Relaxed structures: Fm-3m SrCl2(111) on P43212 SiO2(100)

6 cells of SrCl2(111) on 2 of SiO2(100), with [1-21] along [001]; the film is strained by +1.8% and +0.8% in the plane and −1.4% along its normal. The learned potential PET-MAD placed the film on the substrate, for up to three pairs of terminations. DFT then relaxed up to 6 Å on each side of the interface, with the rest of the substrate held and the rest of the film rigid, and the same atoms of each slab alone.

The interface (60 Cl, 120 O, 60 Si and 30 Sr atoms), relaxed in r2SCAN+rVV10:
270
Lattice="0 8.595 0 -15.0357 0 0 0 0 50.4" pbc="T T F"
O -13.29 5.461 6.569
O -5.772 5.461 6.569
O -8.188 4.099 6.884
O -0.67 4.099 6.884
O -10.722 3.102 7.008
O -3.204 3.102 7.008
O -8.773 0.838 7.157
O -1.255 0.838 7.157
Si -12.028 2.274 7.398
Si -4.51 2.274 7.398
O -13.435 2.917 7.395
O -5.918 2.917 7.395
Si -14.111 4.5 7.411
Si -6.593 4.5 7.411
Si -9.594 4.102 7.534
Si -2.076 4.102 7.534
O -11.87 0.785 7.806
O -4.353 0.785 7.806
Si -8.252 0.25 8.488
Si -0.734 0.25 8.488
O -10.127 5.172 8.527
O -2.609 5.172 8.527
O -14.2 8.269 8.593
O -6.682 8.269 8.593
O -14.387 4.699 9.004
O -6.869 4.699 9.004
O -11.798 7.124 9.048
O -4.28 7.124 9.048
Si -12.679 8.466 8.978
Si -5.161 8.466 8.978
O -9.128 7.562 9.123
O -1.61 7.562 9.123
Si -10.326 6.573 9.424
Si -2.808 6.573 9.424
O -8.273 1.399 9.68
O -0.755 1.399 9.68
O -12.458 0.732 10.335
O -4.94 0.732 10.335
Si -14.232 4.277 10.547
Si -6.714 4.277 10.547
O -12.939 3.292 10.713
O -5.421 3.292 10.713
O -10.457 2.41 10.813
O -2.939 2.41 10.813
Si -8.843 2.159 10.949
Si -1.325 2.159 10.949
O -10.358 6.044 10.941
O -2.84 6.044 10.941
O -8.095 3.594 11.046
O -0.577 3.594 11.046
Si -12.003 2.043 11.168
Si -4.485 2.043 11.168
O -14.03 5.618 11.404
O -6.512 5.618 11.404
O -8.46 1.347 12.278
O -0.942 1.347 12.278
Si -10.635 6.446 12.483
Si -3.117 6.446 12.483
O -12.157 1.724 12.732
O -4.639 1.724 12.732
Si -13.717 6.456 12.742
Si -6.199 6.456 12.742
O -12.167 6.871 12.722
O -4.649 6.871 12.722
O -14.6 7.793 12.784
O -7.082 7.793 12.784
O -9.73 7.718 12.866
O -2.212 7.718 12.866
Si -8.418 0.01 13.161
Si -0.9 0.01 13.161
O -10.253 5.174 13.389
O -2.735 5.174 13.389
O -14.011 5.569 14.054
O -6.494 5.569 14.054
Si -12.177 2.139 14.282
Si -4.659 2.139 14.282
O -13.489 3.026 14.577
O -5.971 3.026 14.577
O -8.398 0.425 14.711
O -0.88 0.425 14.711
O -10.841 2.951 14.658
O -3.323 2.951 14.658
O -8.408 3.872 14.72
O -0.89 3.872 14.72
Si -9.958 4.288 14.7
Si -2.44 4.288 14.7
Si -14.394 4.298 14.959
Si -6.876 4.298 14.959
O -12.219 0.802 15.165
O -4.701 0.802 15.165
O -10.334 5.1 16.037
O -2.817 5.1 16.037
Si -8.159 0 16.242
Si -0.642 0 16.242
O -14.155 4.723 16.491
O -6.638 4.723 16.491
O -11.713 7.248 16.543
O -4.195 7.248 16.543
O -14.146 8.17 16.481
O -6.628 8.17 16.481
Si -12.596 8.585 16.501
Si -5.078 8.585 16.501
O -9.065 7.323 16.625
O -1.547 7.323 16.625
Si -10.376 6.437 16.92
Si -2.858 6.437 16.92
O -8.542 1.272 17.148
O -1.024 1.272 17.148
O -12.301 0.877 17.813
O -4.783 0.877 17.813
Si -14.135 4.307 18.041
Si -6.617 4.307 18.041
O -12.823 3.421 18.335
O -5.306 3.421 18.335
O -7.954 3.495 18.417
O -0.436 3.495 18.417
Si -8.837 2.158 18.459
Si -1.319 2.158 18.459
O -10.387 2.574 18.479
O -2.869 2.574 18.479
O -10.396 6.021 18.47
O -2.878 6.021 18.47
Si -11.918 2.149 18.718
Si -4.401 2.149 18.718
O -14.093 5.644 18.924
O -6.575 5.644 18.924
O -8.536 1.348 19.813
O -0.932 1.283 19.771
Si -10.593 6.36 20.029
Si -3.1 6.394 20.019
O -7.008 7.901 20.12
O -12.214 1.68 20.215
O -4.611 1.759 20.238
Si -13.714 6.34 20.346
Si -6.245 6.486 20.26
O -4.642 6.725 20.325
O -12.14 6.724 20.354
O -9.659 7.613 20.448
O -14.586 7.7 20.447
O -2.201 7.661 20.459
Si -8.372 8.587 20.657
Si -0.883 8.573 20.716
O -10.194 5.022 20.842
O -2.63 5.099 20.894
O -14.034 5.409 21.642
O -6.779 5.841 21.635
Si -4.801 2.333 21.712
Si -12.153 2.028 21.771
O -5.909 3.464 21.818
O -10.744 2.738 22.096
O -8.245 0.419 22.205
O -0.878 0.503 22.249
O -13.426 2.916 22.181
O -3.354 2.889 22.237
Si -9.963 4.145 22.177
Si -2.411 4.202 22.2
O -8.408 3.923 22.444
O -12.216 0.581 22.512
O -5.293 0.994 22.455
O -0.883 3.757 22.465
Si -6.889 4.524 22.611
Si -14.31 4.184 22.693
O -4.324 7.27 23.326
O -10.704 4.936 23.418
O -8.989 6.892 23.466
O -2.809 5.058 23.561
Si -5.266 8.549 23.634
Si -8.316 8.399 23.703
Si -0.673 0.036 23.786
O -14.188 7.962 23.908
Si -12.66 8.46 23.861
O -1.741 7.399 24.018
O -6.5 4.763 24.115
Si -10.328 6.325 24.117
Si -3.093 6.562 24.094
O -11.671 7.23 24.213
O -6.719 8.171 24.174
O -14.144 4.412 24.259
O -9.187 0.515 24.781
O -0.811 1.156 24.9
Cl -4.126 1.068 25.005
Cl -12.477 1.33 25.326
Sr -1.188 3.542 25.259
Cl -3.744 6.274 26.027
Cl -9.907 5.845 26.102
Sr -6.654 4.865 26.415
Sr -12.896 4.862 26.614
Cl -0.457 6.041 26.704
Sr -9.875 0.561 26.99
Cl -7.623 2.311 27.026
Sr -14.983 0.189 27.11
Sr -5.315 0.792 27.536
Cl -14.804 2.963 27.696
Cl -4.45 3.464 27.739
Cl -7.362 7.445 27.74
Cl -12.373 7.592 27.748
Cl -10.946 3.067 27.796
Cl -2.612 0.106 28.077
Cl -7.503 4.735 29.766
Cl -9.922 0.464 29.936
Cl -12.645 4.896 29.878
Cl -14.922 0.447 30.012
Cl -2.431 4.865 30.011
Cl -5.095 0.513 30.271
Sr -15.022 3.371 30.895
Sr -10.01 3.371 30.895
Sr -4.998 3.371 30.895
Sr -12.516 7.669 30.895
Sr -7.504 7.669 30.895
Sr -2.492 7.669 30.895
Cl -12.516 1.942 31.869
Cl -7.504 1.942 31.869
Cl -2.492 1.942 31.869
Cl -15.022 6.239 31.869
Cl -10.01 6.239 31.869
Cl -4.998 6.239 31.869
Cl -15.022 3.368 33.885
Cl -10.01 3.368 33.885
Cl -4.998 3.368 33.885
Cl -12.516 7.666 33.885
Cl -7.504 7.666 33.885
Cl -2.492 7.666 33.885
Sr -12.516 1.939 34.859
Sr -7.504 1.939 34.859
Sr -2.492 1.939 34.859
Sr -15.022 6.236 34.859
Sr -10.01 6.236 34.859
Sr -4.998 6.236 34.859
Cl -15.022 0.509 35.833
Cl -10.01 0.509 35.833
Cl -4.998 0.509 35.833
Cl -12.516 4.807 35.833
Cl -7.504 4.807 35.833
Cl -2.492 4.807 35.833
Cl -12.516 1.936 37.849
Cl -7.504 1.936 37.849
Cl -2.492 1.936 37.849
Cl -15.022 6.233 37.849
Cl -10.01 6.233 37.849
Cl -4.998 6.233 37.849
Sr -15.022 0.506 38.824
Sr -10.01 0.506 38.824
Sr -4.998 0.506 38.824
Sr -12.516 4.804 38.824
Sr -7.504 4.804 38.824
Sr -2.492 4.804 38.824
Cl -15.023 3.373 39.788
Cl -10.011 3.373 39.788
Cl -4.999 3.373 39.788
Cl -12.517 7.67 39.788
Cl -7.505 7.67 39.788
Cl -2.493 7.67 39.788
Cl -15.025 0.487 41.794
Cl -10.013 0.487 41.794
Cl -5.001 0.487 41.794
Cl -12.519 4.784 41.794
Cl -7.507 4.784 41.794
Cl -2.495 4.784 41.794
Sr -15.028 3.351 42.756
Sr -10.016 3.351 42.756
Sr -5.004 3.351 42.756
Sr -12.522 7.649 42.756
Sr -7.51 7.649 42.756
Sr -2.498 7.649 42.756
Cl -12.517 1.921 43.82
Cl -7.505 1.921 43.82
Cl -2.493 1.921 43.82
Cl -15.023 6.218 43.82
Cl -10.011 6.218 43.82
Cl -4.999 6.218 43.82

The strained slab of Fm-3m SrCl2(111) alone (60 Cl and 30 Sr atoms), relaxed in r2SCAN+rVV10:
90
Lattice="0 8.595 0 -15.0357 0 0 0 0 32" pbc="T T F"
Cl -12.523 1.954 7.04
Cl -7.511 1.954 7.04
Cl -2.499 1.954 7.04
Cl -15.029 6.252 7.04
Cl -10.017 6.252 7.04
Cl -5.005 6.252 7.04
Sr -15.03 0.519 8.104
Sr -10.019 0.519 8.104
Sr -5.007 0.519 8.104
Sr -12.525 4.816 8.104
Sr -7.513 4.816 8.104
Sr -2.501 4.816 8.104
Cl -15.03 3.387 9.065
Cl -10.019 3.387 9.065
Cl -5.007 3.387 9.065
Cl -12.524 7.685 9.065
Cl -7.513 7.685 9.065
Cl -2.501 7.685 9.065
Cl -15.03 0.504 11.07
Cl -10.018 0.504 11.07
Cl -5.006 0.504 11.07
Cl -12.524 4.801 11.07
Cl -7.512 4.801 11.07
Cl -2.5 4.801 11.07
Sr -15.03 3.371 12.035
Sr -10.018 3.371 12.035
Sr -5.006 3.371 12.035
Sr -12.524 7.668 12.035
Sr -7.512 7.668 12.035
Sr -2.5 7.668 12.035
Cl -12.524 1.942 13.009
Cl -7.512 1.942 13.009
Cl -2.5 1.942 13.009
Cl -15.03 6.239 13.009
Cl -10.018 6.239 13.009
Cl -5.006 6.239 13.009
Cl -15.03 3.368 15.025
Cl -10.018 3.368 15.025
Cl -5.006 3.368 15.025
Cl -12.524 7.665 15.025
Cl -7.512 7.665 15.025
Cl -2.5 7.665 15.025
Sr -12.524 1.939 15.999
Sr -7.512 1.939 15.999
Sr -2.5 1.939 15.999
Sr -15.03 6.236 15.999
Sr -10.018 6.236 15.999
Sr -5.006 6.236 15.999
Cl -15.03 0.509 16.974
Cl -10.018 0.509 16.974
Cl -5.006 0.509 16.974
Cl -12.524 4.807 16.974
Cl -7.512 4.807 16.974
Cl -2.5 4.807 16.974
Cl -12.524 1.935 18.989
Cl -7.512 1.935 18.989
Cl -2.5 1.935 18.989
Cl -15.03 6.233 18.989
Cl -10.018 6.233 18.989
Cl -5.006 6.233 18.989
Sr -15.03 0.506 19.964
Sr -10.018 0.506 19.964
Sr -5.006 0.506 19.964
Sr -12.524 4.803 19.964
Sr -7.512 4.803 19.964
Sr -2.5 4.803 19.964
Cl -15.031 3.372 20.928
Cl -10.019 3.372 20.928
Cl -5.007 3.372 20.928
Cl -12.525 7.67 20.928
Cl -7.513 7.67 20.928
Cl -2.501 7.67 20.928
Cl -15.033 0.486 22.934
Cl -10.021 0.486 22.934
Cl -5.009 0.486 22.934
Cl -12.527 4.784 22.934
Cl -7.515 4.784 22.934
Cl -2.503 4.784 22.934
Sr -10.024 3.351 23.896
Sr -5.012 3.351 23.896
Sr 0 3.351 23.896
Sr -12.53 7.648 23.896
Sr -7.518 7.648 23.896
Sr -2.506 7.648 23.896
Cl -12.525 1.921 24.96
Cl -7.513 1.921 24.96
Cl -2.501 1.921 24.96
Cl -15.031 6.218 24.96
Cl -10.019 6.218 24.96
Cl -5.007 6.218 24.96

The interface (60 Cl, 120 O, 60 Si and 30 Sr atoms), relaxed in r2SCAN+rVV10:
270
Lattice="0 8.595 0 -15.0357 0 0 0 0 51.2" pbc="T T F"
O -9.611 8.326 6.682
O -2.093 8.326 6.682
O -12.152 1.712 6.906
O -4.634 1.712 6.906
O -8.225 2.144 7.091
O -0.707 2.144 7.091
O -14.627 8.173 7.262
O -7.109 8.173 7.262
Si -8.407 0.675 7.469
Si -0.889 0.675 7.469
Si -10.496 7.324 7.504
Si -2.979 7.324 7.504
O -12.065 7.532 7.602
O -4.548 7.532 7.602
O -9.965 5.899 7.881
O -2.448 5.899 7.881
Si -13.585 7.311 8.02
Si -6.067 7.311 8.02
Si -12.041 2.366 8.302
Si -4.523 2.366 8.302
O -10.812 3.443 8.511
O -3.294 3.443 8.511
O -13.795 5.816 8.474
O -6.277 5.816 8.474
O -13.352 3.193 8.858
O -5.834 3.193 8.858
O -8.281 4.186 8.889
O -0.763 4.186 8.889
Si -9.813 4.587 8.907
Si -2.295 4.587 8.907
O -8.826 0.15 9.04
O -1.309 0.15 9.04
Si -14.268 4.413 9.244
Si -6.75 4.413 9.244
O -11.797 1.221 9.516
O -4.279 1.221 9.516
O -13.918 8.314 10.132
O -6.401 8.314 10.132
O -10.207 5.206 10.339
O -2.69 5.206 10.339
Si -8.078 0.003 10.484
Si -0.56 0.003 10.484
Si -12.348 0.225 10.615
Si -4.83 0.225 10.615
O -11.413 7.483 10.647
O -3.895 7.483 10.647
O -14.126 4.816 10.8
O -6.608 4.816 10.8
Si -10.204 6.528 11.24
Si -2.686 6.528 11.24
O -8.752 7.283 11.169
O -1.234 7.283 11.169
O -8.319 1.27 11.442
O -0.801 1.27 11.442
O -12.301 0.877 12.087
O -4.783 0.877 12.087
Si -14.135 4.307 12.315
Si -6.617 4.307 12.315
O -12.823 3.421 12.61
O -5.306 3.421 12.61
Si -8.837 2.158 12.733
Si -1.319 2.158 12.733
O -7.954 3.495 12.692
O -0.436 3.495 12.692
O -10.396 6.021 12.744
O -2.878 6.021 12.744
O -10.387 2.574 12.754
O -2.869 2.574 12.754
Si -11.918 2.149 12.992
Si -4.401 2.149 12.992
O -14.093 5.644 13.198
O -6.575 5.644 13.198
O -8.46 1.347 14.07
O -0.942 1.347 14.07
Si -10.635 6.446 14.276
Si -3.117 6.446 14.276
O -12.157 1.724 14.524
O -4.639 1.724 14.524
Si -13.717 6.456 14.535
Si -6.199 6.456 14.535
O -12.167 6.871 14.514
O -4.649 6.871 14.514
O -14.6 7.793 14.576
O -7.082 7.793 14.576
O -9.73 7.718 14.658
O -2.212 7.718 14.658
Si -8.418 0.01 14.953
Si -0.9 0.01 14.953
O -10.253 5.174 15.181
O -2.735 5.174 15.181
O -14.011 5.569 15.846
O -6.494 5.569 15.846
Si -12.177 2.139 16.074
Si -4.659 2.139 16.074
O -13.489 3.026 16.369
O -5.971 3.026 16.369
O -8.398 0.425 16.503
O -0.88 0.425 16.503
O -10.841 2.951 16.451
O -3.323 2.951 16.451
O -8.408 3.872 16.513
O -0.89 3.872 16.513
Si -9.958 4.288 16.493
Si -2.44 4.288 16.493
Si -14.394 4.298 16.751
Si -6.876 4.298 16.751
O -12.219 0.802 16.957
O -4.701 0.802 16.957
O -10.334 5.1 17.829
O -2.817 5.1 17.829
Si -8.159 0 18.035
Si -0.642 0 18.035
O -14.155 4.723 18.283
O -6.638 4.723 18.283
O -11.713 7.248 18.335
O -4.195 7.248 18.335
O -14.146 8.17 18.273
O -6.628 8.17 18.273
Si -12.596 8.585 18.294
Si -5.078 8.585 18.294
O -9.065 7.323 18.417
O -1.547 7.323 18.417
Si -10.376 6.437 18.712
Si -2.858 6.437 18.712
O -8.542 1.272 18.94
O -1.024 1.272 18.94
O -12.254 0.838 19.589
O -4.837 0.93 19.612
Si -14.124 4.248 19.826
Si -6.678 4.372 19.839
O -12.81 3.349 20.104
Si -1.394 2.156 20.244
O -2.936 2.642 20.19
O -0.44 3.459 20.214
O -8.042 3.585 20.179
Si -8.785 2.155 20.278
O -5.415 3.464 20.288
O -10.46 5.97 20.265
O -2.842 6.093 20.27
O -10.358 2.498 20.385
Si -11.902 2.081 20.514
O -6.695 5.835 20.526
Si -4.446 2.188 20.565
O -14.052 5.55 20.768
O -8.209 1.436 21.602
O -1.189 1.36 21.62
Si -3.244 6.61 21.735
Si -10.662 6.702 21.686
O -4.745 7.212 21.732
O -14.697 7.892 21.748
O -9.815 8.052 21.689
Si -13.775 6.611 21.939
Si -6.233 6.598 21.866
O -12.224 1.536 22.001
O -12.214 6.989 21.988
O -4.542 1.788 22.136
O -7.278 7.698 22.342
O -2.203 7.643 22.363
Si -0.898 0.047 22.535
Si -8.556 0.124 22.518
O -3.271 5.21 22.57
O -6.11 5.377 22.938
O -10.107 5.742 22.892
O -13.481 3.378 23.213
O -10.839 3.226 23.322
Si -12.223 2.339 23.388
O -1.02 4.047 23.384
O -14.161 5.91 23.39
O -8.288 3.966 23.597
Si -4.593 2.032 23.749
Si -9.831 4.386 23.662
Si -2.564 4.375 23.707
Si -14.543 4.408 23.757
Si -6.744 4.301 23.895
O -8.94 0.404 24.016
O -0.556 0.383 24.032
O -5.938 2.959 24.05
O -3.341 3.067 24.132
O -4.58 0.81 24.727
O -12.306 1.516 24.728
Cl -2.554 5.742 25.314
Cl -10.084 4.66 25.737
Cl -6.636 5.425 25.684
Sr -10.314 0.61 25.829
Cl -14.518 4.106 25.848
Sr -14.35 0.793 25.888
Cl -12.422 7.236 26.279
Sr -4.638 0.417 26.984
Cl -7.861 1.191 27.483
Cl -1.8 1.537 27.585
Sr -7.658 3.958 27.878
Sr -2.406 4.357 27.866
Sr -12.37 4.909 27.887
Cl -12.134 2.058 28.008
Cl -4.957 3.054 28.069
Cl -4.399 6.406 28.394
Cl -15.01 5.797 28.643
Cl -9.722 5.814 28.671
Cl -4.807 0.364 30.519
Cl -14.791 0.285 30.612
Cl -9.771 0.29 30.638
Cl -7.228 4.459 30.627
Cl -2.336 4.435 30.706
Cl -12.311 4.538 30.716
Sr -12.293 1.664 31.589
Sr -7.281 1.664 31.589
Sr -2.269 1.664 31.589
Sr -14.799 5.962 31.589
Sr -9.787 5.962 31.589
Sr -4.775 5.962 31.589
Cl -14.799 3.093 32.564
Cl -9.787 3.093 32.564
Cl -4.775 3.093 32.564
Cl -12.293 7.391 32.564
Cl -7.281 7.391 32.564
Cl -2.269 7.391 32.564
Cl -12.293 1.667 34.579
Cl -7.281 1.667 34.579
Cl -2.269 1.667 34.579
Cl -14.799 5.965 34.579
Cl -9.787 5.965 34.579
Cl -4.775 5.965 34.579
Sr -14.799 3.097 35.554
Sr -9.787 3.097 35.554
Sr -4.775 3.097 35.554
Sr -12.293 7.394 35.554
Sr -7.281 7.394 35.554
Sr -2.269 7.394 35.554
Cl -14.799 0.228 36.528
Cl -9.787 0.228 36.528
Cl -4.775 0.228 36.528
Cl -12.293 4.526 36.528
Cl -7.281 4.526 36.528
Cl -2.269 4.526 36.528
Cl -14.799 3.1 38.544
Cl -9.787 3.1 38.544
Cl -4.775 3.1 38.544
Cl -12.293 7.397 38.544
Cl -7.281 7.397 38.544
Cl -2.269 7.397 38.544
Sr -14.799 0.232 39.518
Sr -9.787 0.232 39.518
Sr -4.775 0.232 39.518
Sr -12.293 4.529 39.518
Sr -7.281 4.529 39.518
Sr -2.269 4.529 39.518
Cl -12.294 1.663 40.483
Cl -7.283 1.663 40.483
Cl -2.271 1.663 40.483
Cl -14.8 5.96 40.483
Cl -9.789 5.96 40.483
Cl -4.777 5.96 40.483
Cl -14.802 0.251 42.488
Cl -9.79 0.251 42.488
Cl -4.779 0.251 42.488
Cl -12.296 4.549 42.488
Cl -7.285 4.549 42.488
Cl -2.273 4.549 42.488
Sr -12.299 1.684 43.451
Sr -7.287 1.684 43.451
Sr -2.275 1.684 43.451
Sr -14.805 5.982 43.451
Sr -9.793 5.982 43.451
Sr -4.781 5.982 43.451
Cl -14.8 3.114 44.514
Cl -9.789 3.114 44.514
Cl -4.777 3.114 44.514
Cl -12.294 7.412 44.514
Cl -7.282 7.412 44.514
Cl -2.271 7.412 44.514

The interface (60 Cl, 120 O, 60 Si and 30 Sr atoms), relaxed in r2SCAN+rVV10:
270
Lattice="0 8.595 0 -15.0357 0 0 0 0 53.76" pbc="T T F"
O -12.672 1.646 7.337
O -5.154 1.646 7.337
O -14.692 5.317 8.625
O -7.174 5.317 8.625
Si -12.381 2.179 8.747
Si -4.863 2.179 8.747
O -11.05 3.268 8.855
O -3.533 3.268 8.855
O -13.544 2.935 9.619
O -6.026 2.935 9.619
Si -9.966 3.917 9.732
Si -2.448 3.917 9.732
Si -14.549 4.215 9.67
Si -7.031 4.215 9.67
O -11.861 1.035 9.874
O -4.343 1.035 9.874
O -8.521 3.356 9.898
O -1.003 3.356 9.898
O -10.403 5.143 10.622
O -2.885 5.143 10.622
O -14.017 8.228 10.78
O -6.5 8.228 10.78
Si -12.452 0.151 11.047
Si -4.934 0.151 11.047
O -14.286 4.811 11.203
O -6.768 4.811 11.203
O -8.956 7.23 11.246
O -1.438 7.23 11.246
O -11.61 7.381 11.22
O -4.092 7.381 11.22
Si -7.95 8.416 11.289
Si -0.432 8.416 11.289
Si -10.375 6.444 11.564
Si -2.857 6.444 11.564
O -8.445 1.172 11.889
O -0.928 1.172 11.889
O -12.498 0.893 12.484
O -4.981 0.893 12.484
Si -14.186 4.33 12.698
Si -6.668 4.33 12.698
O -10.428 2.448 13.013
O -2.91 2.448 13.013
O -12.861 3.454 13.043
O -5.343 3.454 13.043
O -8.015 3.517 13.126
O -0.497 3.517 13.126
O -10.364 6.048 13.114
O -2.846 6.048 13.114
Si -8.853 2.169 13.155
Si -1.335 2.169 13.155
Si -11.994 2.141 13.371
Si -4.476 2.141 13.371
O -14.133 5.67 13.589
O -6.615 5.67 13.589
O -8.46 1.347 14.46
O -0.942 1.347 14.46
Si -10.635 6.446 14.665
Si -3.117 6.446 14.665
O -12.157 1.724 14.914
O -4.639 1.724 14.914
Si -13.717 6.456 14.924
Si -6.199 6.456 14.924
O -12.167 6.871 14.904
O -4.649 6.871 14.904
O -9.73 7.718 15.048
O -2.212 7.718 15.048
O -14.6 7.793 14.966
O -7.082 7.793 14.966
Si -8.418 0.01 15.343
Si -0.9 0.01 15.343
O -10.253 5.174 15.571
O -2.735 5.174 15.571
O -14.011 5.569 16.236
O -6.494 5.569 16.236
Si -12.177 2.139 16.464
Si -4.659 2.139 16.464
O -13.489 3.026 16.759
O -10.841 2.951 16.84
O -5.971 3.026 16.759
O -3.323 2.951 16.84
O -8.398 0.425 16.893
O -0.88 0.425 16.893
O -8.408 3.872 16.902
O -0.89 3.872 16.902
Si -9.958 4.288 16.882
Si -2.44 4.288 16.882
Si -14.394 4.298 17.141
Si -6.876 4.298 17.141
O -12.219 0.802 17.347
O -4.701 0.802 17.347
O -10.334 5.1 18.219
O -2.817 5.1 18.219
Si -8.159 0 18.424
Si -0.642 0 18.424
O -14.155 4.723 18.673
O -6.638 4.723 18.673
O -11.713 7.248 18.725
O -4.195 7.248 18.725
O -14.146 8.17 18.663
O -6.628 8.17 18.663
Si -12.596 8.585 18.683
Si -5.078 8.585 18.683
O -9.065 7.323 18.807
O -1.547 7.323 18.807
Si -10.376 6.437 19.102
Si -2.858 6.437 19.102
O -8.542 1.272 19.329
O -1.024 1.272 19.329
O -12.301 0.877 19.995
O -4.783 0.877 19.995
Si -14.135 4.307 20.223
Si -6.617 4.307 20.223
O -12.823 3.421 20.518
O -5.306 3.421 20.518
Si -8.837 2.158 20.641
Si -1.319 2.158 20.641
O -7.954 3.495 20.599
O -0.436 3.495 20.599
O -10.387 2.574 20.661
O -2.869 2.574 20.661
O -10.396 6.021 20.652
O -2.878 6.021 20.652
Si -11.918 2.149 20.9
Si -4.401 2.149 20.9
O -14.093 5.644 21.106
O -6.575 5.644 21.106
O -8.442 1.325 21.946
O -0.883 1.352 21.964
Si -10.6 6.429 22.204
Si -3.067 6.466 22.203
O -4.702 1.675 22.406
O -12.303 1.754 22.393
Si -13.671 6.479 22.413
O -4.612 6.849 22.427
O -12.138 6.908 22.381
Si -6.17 6.44 22.456
O -9.68 7.692 22.547
O -7.054 7.775 22.524
O -14.602 7.753 22.579
O -2.19 7.771 22.554
Si -8.39 0.019 22.888
Si -0.88 0.053 22.928
O -10.329 5.139 23.131
O -2.608 5.213 23.118
O -13.855 5.448 23.697
O -6.393 5.487 23.736
Si -12.068 1.996 23.951
Si -4.609 2.075 23.966
O -3.21 2.854 24.129
O -10.69 2.748 24.182
O -5.868 3.004 24.344
O -8.351 3.835 24.277
Si -14.336 4.106 24.343
O -8.402 0.54 24.398
O -0.775 0.582 24.435
O -0.815 3.771 24.393
Si -9.924 4.161 24.368
Si -2.413 4.211 24.37
O -13.312 2.938 24.515
O -12.175 0.559 24.607
Si -6.844 4.236 24.623
O -4.607 0.783 24.897
O -9.048 6.913 25.515
O -1.375 6.97 25.572
O -6.585 7.739 25.555
O -10.368 4.737 25.798
O -2.767 4.821 25.79
O -11.701 6.918 25.842
O -4.037 7.034 25.803
Si -8.139 8.261 25.775
Si -5.104 8.213 25.893
Si -12.526 8.272 25.905
Si -0.654 8.414 25.907
O -14.082 8.034 26.063
Si -10.27 6.277 26.378
Si -2.661 6.351 26.379
Cl -6.729 4.696 26.621
O -8.432 0.391 27.122
O -1.213 0.593 27.141
Cl -11.797 0.89 27.424
Cl -5.221 0.302 27.827
O -10.147 6.39 27.936
O -2.491 6.436 27.933
Cl -13.712 3.943 28.533
Cl -3.64 3.104 28.649
Sr -2.528 0.107 29.092
Sr -9.109 8.536 29.325
Sr -1.491 4.845 29.477
Sr -11.129 5.007 29.583
Sr -13.548 1.076 29.791
Sr -5.884 4.408 29.779
Cl -0.109 7.3 30.075
Cl -10.87 2.233 30.326
Cl -6.845 1.88 30.382
Cl -8.347 5.881 30.425
Cl -0.999 2.131 30.555
Cl -3.887 6.308 30.581
Cl -11.677 7.577 30.554
Cl -3.658 0.615 32.374
Cl -8.794 0.393 32.53
Cl -11.286 4.807 32.529
Cl -1.142 4.873 32.482
Cl -6.127 4.744 32.648
Cl -13.694 0.633 32.657
Sr -11.205 1.962 33.493
Sr -6.193 1.962 33.493
Sr -1.181 1.962 33.493
Sr -13.711 6.259 33.493
Sr -8.699 6.259 33.493
Sr -3.687 6.259 33.493
Cl -13.711 3.391 34.468
Cl -8.699 3.391 34.468
Cl -3.687 3.391 34.468
Cl -11.205 7.688 34.468
Cl -6.193 7.688 34.468
Cl -1.181 7.688 34.468
Cl -11.205 1.965 36.483
Cl -6.193 1.965 36.483
Cl -1.181 1.965 36.483
Cl -13.711 6.262 36.483
Cl -8.699 6.262 36.483
Cl -3.687 6.262 36.483
Sr -13.711 3.394 37.458
Sr -8.699 3.394 37.458
Sr -3.687 3.394 37.458
Sr -11.205 7.691 37.458
Sr -6.193 7.691 37.458
Sr -1.181 7.691 37.458
Cl -13.711 0.526 38.432
Cl -8.699 0.526 38.432
Cl -3.687 0.526 38.432
Cl -11.205 4.823 38.432
Cl -6.193 4.823 38.432
Cl -1.181 4.823 38.432
Cl -13.711 3.397 40.448
Cl -8.699 3.397 40.448
Cl -3.687 3.397 40.448
Cl -11.205 7.695 40.448
Cl -6.193 7.695 40.448
Cl -1.181 7.695 40.448
Sr -13.711 0.529 41.422
Sr -8.699 0.529 41.422
Sr -3.687 0.529 41.422
Sr -11.205 4.827 41.422
Sr -6.193 4.827 41.422
Sr -1.181 4.827 41.422
Cl -11.207 1.96 42.387
Cl -6.195 1.96 42.387
Cl -1.183 1.96 42.387
Cl -13.713 6.258 42.387
Cl -8.701 6.258 42.387
Cl -3.689 6.258 42.387
Cl -13.714 0.549 44.392
Cl -8.703 0.549 44.392
Cl -3.691 0.549 44.392
Cl -11.208 4.846 44.392
Cl -6.197 4.846 44.392
Cl -1.185 4.846 44.392
Sr -11.211 1.982 45.355
Sr -6.199 1.982 45.355
Sr -1.187 1.982 45.355
Sr -13.717 6.279 45.355
Sr -8.705 6.279 45.355
Sr -3.693 6.279 45.355
Cl -13.713 3.412 46.418
Cl -8.7 3.412 46.418
Cl -3.689 3.412 46.418
Cl -11.207 7.709 46.418
Cl -6.195 7.709 46.418
Cl -1.183 7.709 46.418
